Relaxed structures from a DFT study of S on As's site at the perfect screw dislocation in GaAs (F-43m)

They can include metastable forms and reference structures, such as a clean host or a free molecule. Learned potentials proposed many of the starting structures, and made any amorphous part.

The defect in the dipole's cell (As287Ga288S, charge +1), relaxed in r2SCAN:
576
Lattice="21.2493 -19.6576 2.0034 20.655 19.6576 -2.0062 0 0 16.0337" pbc="T T T"
Ga 30.096 10.239 -0.966
Ga 13.839 6.888 -0.677
As 13.842 9.343 -0.749
As 27.769 9.472 -0.745
As 25.455 6.183 -0.552
Ga 16.153 10.18 -0.601
Ga 23.12 10.262 -0.563
As 16.151 12.638 -0.573
Ga 25.428 13.561 -0.591
As 18.509 6.123 -0.503
Ga 20.818 6.965 -0.482
As 20.808 9.42 -0.528
As 23.113 12.718 -0.507
Ga 18.461 13.474 -0.479
Ga 18.54 3.67 -0.357
As 18.44 15.929 -0.339
Ga 20.74 16.783 -0.305
Ga 40.736 0.401 0.011
As 20.666 19.233 -0.045
Ga 5.793 0.483 0.106
As 25.696 -3.659 0.391
Ga 14.124 -2.956 0.381
Ga 29.998 0.527 0.36
As 5.69 2.922 0.379
Ga 35.978 3.631 0.402
Ga 28.007 -2.813 0.479
As 33.679 2.718 0.62
Ga 8.006 3.695 0.617
As 11.854 -3.884 0.692
As 8.01 6.161 0.732
As 30.402 -6.947 0.839
Ga 11.81 -6.298 0.772
Ga 31.238 7.03 0.984
As 10.335 9.399 0.983
As 31.276 9.465 1.013
As 9.458 -6.966 1.121
Ga 10.33 6.938 1.063
Ga 32.708 -6.146 1.193
Ga 12.665 10.172 1.207
As 32.691 -3.656 1.283
As 12.73 2.783 1.33
As 28.91 6.271 1.254
Ga 26.608 10.287 1.305
Ga 28.849 3.853 1.388
As 15.018 6.09 1.375
As 17.323 9.379 1.421
As 24.292 9.456 1.427
As 26.613 12.746 1.367
Ga 14.978 13.451 1.416
Ga 7.042 -2.766 1.525
Ga 15.033 3.632 1.522
As 21.986 6.155 1.532
Ga 17.331 6.922 1.476
Ga 24.293 7.001 1.463
Ga 19.635 10.216 1.476
As 19.625 12.671 1.52
Ga 21.934 13.514 1.52
As 4.741 -3.638 1.581
Ga 35.024 -2.919 1.561
As 26.601 2.902 1.617
As 10.715 -0.57 1.658
As 19.71 2.849 1.685
Ga 22.01 3.7 1.673
As 21.902 15.967 1.671
As 34.882 -0.467 1.865
Ga 12.949 0.368 1.917
Ga 26.596 0.429 1.913
As 17.504 -0.455 2.025
As 24.331 -0.402 1.991
Ga 2.288 0.439 1.994
Ga 19.796 0.402 1.973
Ga 37.216 0.376 1.982
As 6.962 -0.332 2.09
As 19.996 -16.808 2.269
Ga 22.306 -15.953 2.293
As 22.193 -3.695 2.29
Ga 17.572 -2.905 2.275
Ga 24.493 -2.842 2.33
As 22.283 -13.5 2.438
As 19.921 -6.99 2.441
Ga 22.231 -6.147 2.446
As 15.271 -3.753 2.402
As 37.163 2.817 2.354
Ga 4.535 3.73 2.399
Ga 17.636 -12.739 2.486
Ga 24.596 -12.663 2.513
As 17.62 -10.284 2.539
As 24.592 -10.205 2.545
Ga 19.935 -9.444 2.489
Ga 15.282 -6.205 2.537
As 15.313 -13.576 2.598
As 26.908 -6.907 2.607
As 29.262 -3.63 2.615
Ga 10.613 -2.914 2.611
Ga 26.906 -9.363 2.679
As 9.179 3.012 2.719
Ga 12.967 -9.472 2.763
As 12.97 -7.025 2.772
Ga 29.239 -6.103 2.786
Ga 32.444 3.656 2.798
As 32.465 6.12 2.862
Ga 30.012 0.606 2.955
Ga 9.08 0.608 3.065
As 11.524 6.107 3.136
Ga 30.094 10.278 3.071
As 33.917 -7.032 3.191
Ga 8.286 -6.096 3.192
Ga 11.528 3.639 3.229
As 30.102 3.013 3.288
Ga 13.841 6.916 3.336
Ga 27.757 7.031 3.311
As 13.831 9.379 3.264
As 27.772 9.481 3.289
As 8.315 -3.627 3.361
Ga 31.559 -2.921 3.353
Ga 16.151 10.188 3.406
Ga 23.118 10.254 3.448
As 16.144 12.645 3.434
Ga 25.424 13.551 3.413
As 36.219 -3.749 3.544
As 18.503 6.113 3.506
As 25.452 6.193 3.467
Ga 20.813 6.957 3.527
As 20.806 9.413 3.48
As 23.111 12.709 3.499
Ga 18.456 13.481 3.529
Ga 3.547 -2.833 3.643
As 16.221 2.81 3.587
Ga 25.454 3.74 3.603
Ga 38.522 -2.906 3.679
As 23.165 2.886 3.707
Ga 18.531 3.657 3.655
As 18.43 15.937 3.668
Ga 20.732 16.789 3.706
As 38.458 -0.453 3.922
As 27.897 -0.341 3.894
As 3.392 -0.394 3.981
As 20.957 -0.426 4.003
Ga 16.267 0.371 3.969
Ga 23.232 0.437 3.978
Ga 33.895 0.369 4.027
Ga 40.753 0.402 3.984
As 20.646 19.238 3.974
As 13.939 -0.483 4.069
Ga 5.659 0.439 4.069
As 23.479 -16.771 4.273
Ga 18.826 -15.998 4.309
As 18.737 -3.728 4.294
Ga 21.036 -2.875 4.266
As 31.668 -0.575 4.317
Ga 18.763 -6.181 4.44
As 25.688 -3.643 4.396
Ga 14.081 -2.927 4.388
As 5.713 2.907 4.386
Ga 35.987 3.639 4.429
As 18.803 -13.543 4.468
As 25.762 -13.475 4.524
Ga 21.117 -12.697 4.452
As 21.105 -10.241 4.495
Ga 23.421 -9.401 4.533
As 16.453 -7.022 4.527
As 23.41 -6.944 4.475
Ga 27.99 -2.779 4.455
Ga 14.14 -12.753 4.65
Ga 16.46 -9.474 4.562
Ga 25.725 -6.102 4.566
Ga 28.076 -12.656 4.697
As 14.144 -10.306 4.715
As 28.075 -10.204 4.705
As 11.746 -3.661 4.679
As 33.685 2.781 4.652
Ga 8.001 3.832 4.676
Ga 11.76 -6.144 4.776
As 7.988 6.254 4.755
Ga 30.401 -9.427 4.935
As 30.41 -6.971 4.852
Ga 31.268 6.952 4.937
As 10.338 9.411 4.993
As 31.284 9.409 5
As 9.446 -6.926 5.15
Ga 10.334 6.952 5.069
Ga 32.762 -6.304 5.193
As 32.805 -3.887 5.269
As 28.952 6.17 5.26
Ga 12.665 10.18 5.25
Ga 26.595 10.298 5.318
As 12.723 2.733 5.369
Ga 28.939 3.707 5.39
As 15.012 6.073 5.379
As 17.321 9.376 5.426
As 24.286 9.453 5.441
As 26.596 12.747 5.384
Ga 14.983 13.436 5.439
Ga 7.062 -2.811 5.502
Ga 15.03 3.608 5.538
As 21.981 6.157 5.544
Ga 17.326 6.916 5.485
Ga 24.288 6.998 5.479
Ga 19.635 10.216 5.482
As 19.628 12.674 5.524
Ga 21.94 13.519 5.526
As 4.747 -3.654 5.582
Ga 35.075 -2.963 5.568
As 26.632 2.923 5.609
Ga 9.044 0.554 5.671
As 19.708 2.85 5.697
Ga 22.008 3.704 5.691
As 21.913 15.975 5.673
As 35.148 -0.51 5.894
Ga 26.732 0.483 5.876
As 17.499 -0.462 5.974
As 6.835 -0.39 6.021
As 24.433 -0.383 5.995
Ga 2.286 0.439 6.038
Ga 19.78 0.4 5.953
Ga 37.389 0.374 5.992
Ga 12.854 0.327 6.133
As 20.01 -16.809 6.274
Ga 22.314 -15.959 6.297
As 22.209 -3.683 6.306
Ga 17.562 -2.909 6.27
Ga 24.512 -2.826 6.347
As 22.289 -13.505 6.444
As 15.263 -3.762 6.384
As 37.206 2.81 6.352
Ga 4.538 3.73 6.38
Ga 17.634 -12.73 6.496
Ga 24.601 -12.663 6.522
Ga 19.94 -9.436 6.501
As 19.929 -6.982 6.455
Ga 15.278 -6.214 6.533
Ga 22.241 -6.139 6.458
As 15.318 -13.565 6.608
As 17.625 -10.276 6.553
As 24.59 -10.209 6.552
As 26.899 -6.931 6.608
As 29.223 -3.657 6.592
Ga 12.958 -9.477 6.737
Ga 26.908 -9.388 6.681
As 12.96 -7.026 6.722
As 9.172 2.868 6.651
Ga 29.219 -6.116 6.782
Ga 10.611 -3.015 6.827
Ga 32.429 3.649 6.784
As 31.647 -0.597 6.899
As 32.463 6.108 6.866
As 10.698 -0.591 7.083
As 11.508 6.1 7.139
Ga 30.106 10.226 7.067
Ga 8.264 -6.101 7.224
Ga 31.563 -3.026 7.155
Ga 11.481 3.638 7.205
As 33.913 -7.025 7.263
Ga 13.839 6.887 7.341
Ga 27.769 7.023 7.275
As 13.842 9.342 7.27
As 27.773 9.467 7.277
As 8.271 -3.646 7.407
As 30.129 2.878 7.358
Ga 16.154 10.176 7.418
As 16.153 12.632 7.449
Ga 25.425 13.563 7.43
As 18.508 6.124 7.516
As 25.465 6.182 7.471
Ga 20.816 6.966 7.538
As 20.806 9.422 7.49
Ga 23.118 10.265 7.457
As 23.111 12.721 7.512
Ga 18.462 13.472 7.538
As 36.225 -3.769 7.577
Ga 3.562 -2.825 7.646
As 16.241 2.815 7.604
Ga 25.494 3.728 7.631
Ga 38.524 -2.918 7.701
As 23.186 2.889 7.712
Ga 18.538 3.671 7.664
As 18.443 15.926 7.679
Ga 20.743 16.782 7.713
Ga 33.81 0.312 7.81
As 38.473 -0.47 7.983
As 3.489 -0.381 7.995
As 20.935 -0.419 7.996
As 27.785 -0.39 7.971
Ga 16.429 0.379 7.973
Ga 23.229 0.438 7.952
Ga 40.752 0.399 8.021
As 20.669 19.232 7.972
As 14.188 -0.507 8.058
Ga 5.794 0.483 8.123
As 23.482 -16.768 8.284
Ga 18.85 -15.986 8.316
As 18.724 -3.721 8.299
Ga 21.025 -2.868 8.269
Ga 29.992 0.557 8.311
Ga 18.754 -6.175 8.447
As 25.702 -3.657 8.408
Ga 14.123 -2.957 8.399
As 5.691 2.922 8.396
Ga 36.001 3.613 8.405
As 18.814 -13.537 8.471
As 25.766 -13.472 8.535
Ga 21.125 -12.694 8.457
As 21.111 -10.241 8.502
Ga 23.424 -9.402 8.542
As 16.442 -7.015 8.537
As 23.413 -6.947 8.485
Ga 28.015 -2.811 8.492
Ga 16.45 -9.47 8.571
Ga 25.727 -6.111 8.573
As 33.699 2.718 8.584
Ga 8.006 3.695 8.634
Ga 14.133 -12.743 8.651
Ga 28.074 -12.632 8.742
As 14.127 -10.283 8.72
As 28.077 -10.183 8.731
As 11.854 -3.884 8.711
As 8.01 6.161 8.749
Ga 11.81 -6.298 8.792
Ga 30.41 -9.414 8.948
As 30.404 -6.948 8.855
Ga 31.297 6.929 8.954
As 10.335 9.4 9
As 31.299 9.393 9.019
As 9.461 -6.974 9.147
Ga 10.33 6.938 9.08
Ga 32.712 -6.154 9.211
Ga 12.665 10.171 9.226
As 32.703 -3.666 9.299
As 12.727 2.782 9.348
As 28.946 6.253 9.257
Ga 26.609 10.285 9.32
Ga 28.988 3.834 9.356
As 15.016 6.09 9.392
As 17.322 9.379 9.442
As 24.292 9.456 9.444
As 26.614 12.744 9.385
Ga 14.98 13.444 9.439
Ga 7.041 -2.765 9.546
Ga 15.03 3.632 9.54
As 21.988 6.156 9.549
Ga 17.329 6.922 9.495
Ga 24.296 7.002 9.477
Ga 19.633 10.217 9.494
As 19.623 12.672 9.539
Ga 21.932 13.515 9.539
As 4.739 -3.636 9.601
Ga 35.044 -2.957 9.57
As 26.693 2.906 9.624
As 10.714 -0.57 9.676
As 19.712 2.85 9.704
Ga 22.014 3.7 9.693
As 21.9 15.968 9.691
As 34.934 -0.509 9.844
Ga 12.947 0.368 9.935
Ga 26.614 0.436 9.928
As 17.505 -0.455 10.043
As 24.346 -0.396 10.007
Ga 2.291 0.439 10.012
Ga 19.797 0.403 9.992
Ga 37.257 0.354 9.982
As 6.96 -0.331 10.109
As 20.03 -16.808 10.279
Ga 22.329 -15.95 10.308
As 22.199 -3.692 10.306
Ga 17.572 -2.905 10.293
Ga 24.5 -2.837 10.346
As 37.226 2.798 10.326
As 15.271 -3.755 10.42
Ga 4.539 3.731 10.418
As 22.289 -13.497 10.455
Ga 17.634 -12.742 10.498
Ga 24.601 -12.659 10.53
Ga 19.937 -9.443 10.505
As 19.924 -6.988 10.457
Ga 22.234 -6.144 10.462
As 15.316 -13.585 10.598
As 17.622 -10.286 10.555
As 24.596 -10.201 10.562
As 26.915 -6.901 10.623
Ga 15.281 -6.208 10.555
As 29.277 -3.619 10.63
Ga 10.612 -2.915 10.629
Ga 26.91 -9.358 10.696
As 9.177 3.013 10.736
Ga 32.547 3.578 10.725
Ga 12.966 -9.478 10.776
As 12.97 -7.03 10.791
Ga 29.247 -6.094 10.802
Ga 30.028 0.6 10.914
As 32.506 6.054 10.888
Ga 9.079 0.608 11.083
Ga 30.108 10.25 11.062
As 33.918 -7.033 11.212
Ga 8.287 -6.098 11.21
Ga 11.526 3.64 11.247
As 11.523 6.107 11.153
As 30.194 2.995 11.313
Ga 27.768 7.018 11.301
As 13.83 9.379 11.283
As 27.779 9.47 11.296
As 8.314 -3.629 11.379
Ga 31.579 -2.903 11.362
Ga 13.84 6.916 11.353
Ga 16.15 10.189 11.427
Ga 25.424 13.551 11.427
As 18.502 6.112 11.523
As 25.461 6.188 11.475
Ga 20.811 6.958 11.541
As 20.805 9.413 11.496
Ga 23.116 10.255 11.463
As 16.142 12.646 11.458
As 23.111 12.71 11.516
Ga 18.454 13.481 11.549
As 36.222 -3.756 11.57
As 16.218 2.809 11.603
Ga 25.49 3.734 11.595
Ga 38.526 -2.914 11.699
Ga 3.545 -2.832 11.663
As 23.189 2.888 11.715
Ga 18.528 3.656 11.67
As 18.427 15.937 11.693
Ga 20.729 16.789 11.727
As 38.465 -0.46 11.945
As 27.921 -0.337 11.906
As 3.389 -0.393 12.001
As 20.963 -0.425 12.019
Ga 33.968 0.322 11.967
Ga 16.265 0.37 11.985
Ga 23.24 0.438 11.992
Ga 40.758 0.399 12.003
As 20.64 19.238 11.999
As 13.938 -0.485 12.086
Ga 5.657 0.441 12.088
As 23.485 -16.771 12.295
Ga 18.871 -15.995 12.313
As 18.739 -3.729 12.311
Ga 21.038 -2.874 12.282
As 31.702 -0.531 12.302
As 25.695 -3.639 12.411
Ga 14.079 -2.929 12.405
S 33.871 2.665 12.416
As 5.712 2.908 12.407
Ga 36.055 3.59 12.362
As 18.806 -13.544 12.48
As 25.764 -13.473 12.541
Ga 21.12 -12.695 12.469
As 21.107 -10.24 12.511
Ga 23.423 -9.399 12.55
As 16.454 -7.025 12.544
As 23.413 -6.942 12.491
Ga 18.763 -6.182 12.456
Ga 27.998 -2.774 12.469
Ga 14.154 -12.76 12.649
Ga 16.462 -9.479 12.577
Ga 25.728 -6.099 12.582
Ga 28.077 -12.654 12.714
As 14.148 -10.313 12.728
As 28.077 -10.201 12.722
As 11.745 -3.665 12.695
Ga 8 3.833 12.695
Ga 11.759 -6.148 12.79
As 7.989 6.255 12.772
As 30.41 -6.967 12.87
Ga 31.254 6.938 12.919
Ga 30.402 -9.424 12.952
As 10.338 9.413 13.01
As 31.287 9.398 13.006
Ga 10.335 6.954 13.087
As 9.45 -6.946 13.157
Ga 32.76 -6.296 13.21
As 32.798 -3.875 13.288
As 28.945 6.174 13.272
Ga 12.664 10.184 13.267
Ga 26.596 10.293 13.323
As 12.722 2.733 13.385
Ga 28.954 3.721 13.374
As 15.012 6.072 13.396
As 17.322 9.375 13.444
As 26.598 12.743 13.395
Ga 7.061 -2.809 13.517
Ga 17.326 6.915 13.502
Ga 24.289 6.996 13.484
As 24.287 9.451 13.452
Ga 19.635 10.216 13.499
As 19.629 12.673 13.542
Ga 14.976 13.453 13.456
Ga 21.94 13.519 13.542
As 4.746 -3.654 13.599
Ga 35.066 -2.949 13.581
As 26.647 2.92 13.615
Ga 15.029 3.607 13.555
As 21.982 6.156 13.555
Ga 9.043 0.555 13.688
As 19.709 2.849 13.706
Ga 22.01 3.703 13.692
As 21.913 15.974 13.691
As 35.141 -0.483 13.912
Ga 26.747 0.478 13.888
As 17.499 -0.463 13.989
As 6.835 -0.389 14.038
As 24.442 -0.382 14.01
Ga 19.78 0.399 13.966
Ga 37.395 0.367 14.015
Ga 12.853 0.327 14.149
Ga 2.281 0.438 14.059
As 20.013 -16.811 14.297
Ga 22.317 -15.96 14.319
As 22.21 -3.685 14.322
Ga 17.562 -2.911 14.286
As 15.262 -3.764 14.4
Ga 24.513 -2.826 14.361
As 37.168 2.8 14.366
Ga 4.534 3.729 14.401
As 22.289 -13.505 14.461
Ga 17.623 -12.756 14.512
Ga 24.601 -12.663 14.54
Ga 19.934 -9.447 14.517
As 19.926 -6.989 14.471
Ga 15.278 -6.217 14.548
Ga 22.239 -6.142 14.474
As 15.295 -13.611 14.614
As 17.617 -10.295 14.569
As 24.59 -10.209 14.569
As 26.9 -6.929 14.625
As 29.22 -3.651 14.611
Ga 12.961 -9.483 14.746
Ga 26.909 -9.387 14.698
As 12.959 -7.031 14.737
As 9.173 2.868 14.668
Ga 29.219 -6.112 14.8
Ga 10.611 -3.016 14.842
As 31.633 -0.572 14.901
As 32.428 6.232 14.926
As 10.698 -0.591 15.099
Ga 8.265 -6.104 15.228
Ga 31.556 -3.006 15.172
Ga 11.482 3.638 15.222
As 11.508 6.101 15.155
As 33.91 -7.018 15.28
Ga 32.136 3.897 15.332
Ga 27.753 7.03 15.293
As 8.272 -3.649 15.418
As 29.976 2.872 15.447
As 36.208 -3.746 15.599
As 16.243 2.815 15.619
Ga 25.474 3.729 15.627
Ga 38.513 -2.911 15.722
Ga 3.562 -2.825 15.662
As 23.172 2.886 15.716
Ga 33.777 0.316 15.827
As 38.454 -0.463 16.02
As 3.489 -0.382 16.013
As 20.933 -0.422 16.01
As 27.785 -0.388 15.997
Ga 16.429 0.379 15.988
Ga 23.227 0.435 15.963
As 14.189 -0.507 16.073
As 23.476 -16.769 16.308
Ga 18.826 -15.992 16.328
As 18.723 -3.723 16.315
Ga 21.024 -2.871 16.285
As 18.806 -13.543 16.49
Ga 21.121 -12.698 16.473
As 21.107 -10.245 16.519
As 23.41 -6.95 16.502
Ga 18.753 -6.178 16.463
As 25.765 -13.473 16.553
Ga 16.449 -9.474 16.586
Ga 23.421 -9.405 16.558
As 16.44 -7.018 16.552
Ga 25.724 -6.114 16.59
Ga 14.152 -12.75 16.678
As 14.124 -10.288 16.734
As 28.076 -10.183 16.748
Ga 28.073 -12.633 16.759
Ga 30.409 -9.413 16.965
